Relaxed structures: In0.25Al0.375Ga0.375As/In0.4375Ga0.5625As0.5625P0.4375 on InP(110)

Each layer is strained to the substrate's lattice, and an alloy is one quasirandom cell.

Bulk In0.4375Ga0.5625As0.5625P0.4375, strained in its (110) plane (9 As, 9 Ga, 7 In and 7 P atoms), relaxed in r2SCAN+rVV10:
32
Lattice="8.3226 0 0 0 11.77 0 0 0 8.0187" pbc="T T T"
As 2.063 4.298 0.911
P 6.354 10.311 0.91
Ga 8.276 0.029 0.969
P 6.276 4.185 1.008
In 4.251 5.753 0.964
In 8.247 5.815 1.008
P 1.943 10.419 1.014
In 4.178 11.713 0.97
P 8.197 1.378 3.005
Ga 6.308 2.874 3.004
In 2.008 8.84 3.019
As 4.285 1.464 3.089
In 2.019 2.828 3.065
As 4.168 7.308 3.071
P 8.302 7.279 3.094
In 6.3 8.876 3.053
Ga 4.257 0.024 5.046
Ga 8.238 0.085 5.041
As 6.281 4.385 5.006
Ga 4.206 5.849 5.046
Ga 8.289 5.884 5.003
As 2.071 10.553 5.004
As 2.054 4.502 5.102
P 6.264 10.431 5.107
As 4.167 1.573 6.935
As 8.206 7.396 6.93
P 8.3 1.48 7.011
Ga 2 2.873 6.96
Ga 6.309 2.893 7.018
As 4.292 7.429 6.952
In 2.059 8.88 7.011
Ga 6.283 8.94 6.975

A superlattice of the two layers (12 Al, 50 As, 30 Ga, 22 In and 14 P atoms), relaxed in r2SCAN:
128
Lattice="8.3226 0 0 0 11.77 0 0 0 32.1409" pbc="T T T"
In 8.296 0.026 0.935
As 2.175 4.437 0.912
As 6.169 4.322 1.032
Ga 4.212 5.87 1.007
In 8.295 5.889 0.975
As 6.15 10.243 0.967
Al 4.199 11.763 1.004
As 2.184 10.349 1.113
As 4.27 1.364 3.04
In 2.135 2.907 3.031
As 4.169 7.368 3.029
As 0.012 7.562 2.989
Ga 6.21 8.863 3.026
As 8.226 1.499 3.103
Ga 6.194 2.912 3.063
Ga 2.131 8.88 3.081
As 6.14 4.391 5.048
Ga 4.182 5.918 5.047
In 8.309 5.915 5.025
As 6.235 10.332 5.044
As 2.19 4.469 5.12
As 2.096 10.362 5.078
Al 4.182 11.743 5.06
Al 8.309 11.767 5.052
As 4.167 1.459 7.041
As 0.007 1.591 6.957
Al 2.135 2.934 7.027
Al 6.2 2.923 7.041
As 4.177 7.392 7.033
As 0.001 7.573 7.041
Ga 6.208 8.851 7.026
Al 2.124 8.862 7.05
As 2.179 4.445 8.962
Ga 4.182 5.906 9.035
In 8.306 5.905 9.046
As 6.139 10.251 9.045
Al 4.183 11.748 9.027
As 6.15 4.36 9.067
As 2.194 10.278 9.066
In 8.311 11.756 9.061
As 4.26 1.371 11.045
In 2.134 2.928 11.091
Ga 6.184 2.936 11.109
As 4.164 7.354 11.071
As 0.002 7.552 11.075
Ga 6.199 8.846 11.082
Ga 2.128 8.857 11.086
As 8.225 1.52 11.195
As 6.142 4.39 13.127
Ga 4.178 5.939 13.11
In 8.3 5.919 13.11
As 6.234 10.329 13.081
As 2.085 10.359 13.069
Al 4.179 11.741 13.057
Al 8.299 11.747 13.112
As 2.176 4.474 13.197
As 4.165 1.513 14.97
Al 2.077 2.862 15.05
As 4.17 7.508 15.046
As 8.311 1.451 15.105
Al 6.24 2.886 15.105
Al 2.061 8.918 15.091
Ga 6.253 8.909 15.102
As 8.31 7.542 15.152
As 2.066 4.284 17.013
P 1.959 10.322 17.006
P 6.336 10.295 17.037
P 6.26 4.202 17.091
In 4.225 5.773 17.052
In 8.262 5.815 17.129
In 4.162 11.68 17.057
Ga 8.289 11.728 17.114
P 8.202 1.35 19.115
Ga 6.305 2.859 19.083
In 2.012 8.807 19.077
As 4.276 1.443 19.172
In 2.016 2.814 19.167
As 4.171 7.284 19.186
P 8.3 7.258 19.221
In 6.296 8.85 19.167
Ga 4.252 0.007 21.139
Ga 8.235 0.071 21.148
As 6.278 4.355 21.102
Ga 8.281 5.86 21.119
As 2.066 10.529 21.067
As 2.047 4.478 21.21
Ga 4.202 5.818 21.154
P 6.261 10.416 21.212
As 4.165 1.548 23.041
As 8.201 7.38 23.036
P 8.3 1.464 23.112
Ga 2.001 2.852 23.068
Ga 6.305 2.874 23.12
As 4.289 7.406 23.056
In 2.059 8.862 23.09
Ga 6.276 8.924 23.078
As 2.063 4.28 25.036
P 6.351 10.295 25.03
Ga 8.275 0.007 25.074
P 6.268 4.17 25.123
In 4.246 5.748 25.104
In 8.246 5.797 25.126
P 1.942 10.395 25.122
In 4.174 11.696 25.107
P 8.193 1.347 27.099
Ga 6.304 2.842 27.106
In 2.001 8.836 27.147
As 4.279 1.437 27.242
In 2.013 2.799 27.181
As 4.167 7.31 27.216
P 8.299 7.266 27.203
In 6.301 8.871 27.178
Ga 8.236 0.092 29.149
As 6.266 4.365 29.088
Ga 8.281 5.864 29.104
Ga 4.246 0.009 29.216
As 2.058 4.485 29.199
Ga 4.2 5.802 29.156
P 6.254 10.419 29.246
As 2.065 10.535 29.156
P 8.315 1.599 31.031
As 8.208 7.41 30.998
Ga 2.058 2.927 31.104
Ga 6.265 2.918 31.117
As 4.285 7.287 31.119
In 2.114 8.81 31.13
Ga 6.218 8.863 31.068
As 4.169 1.5 31.173
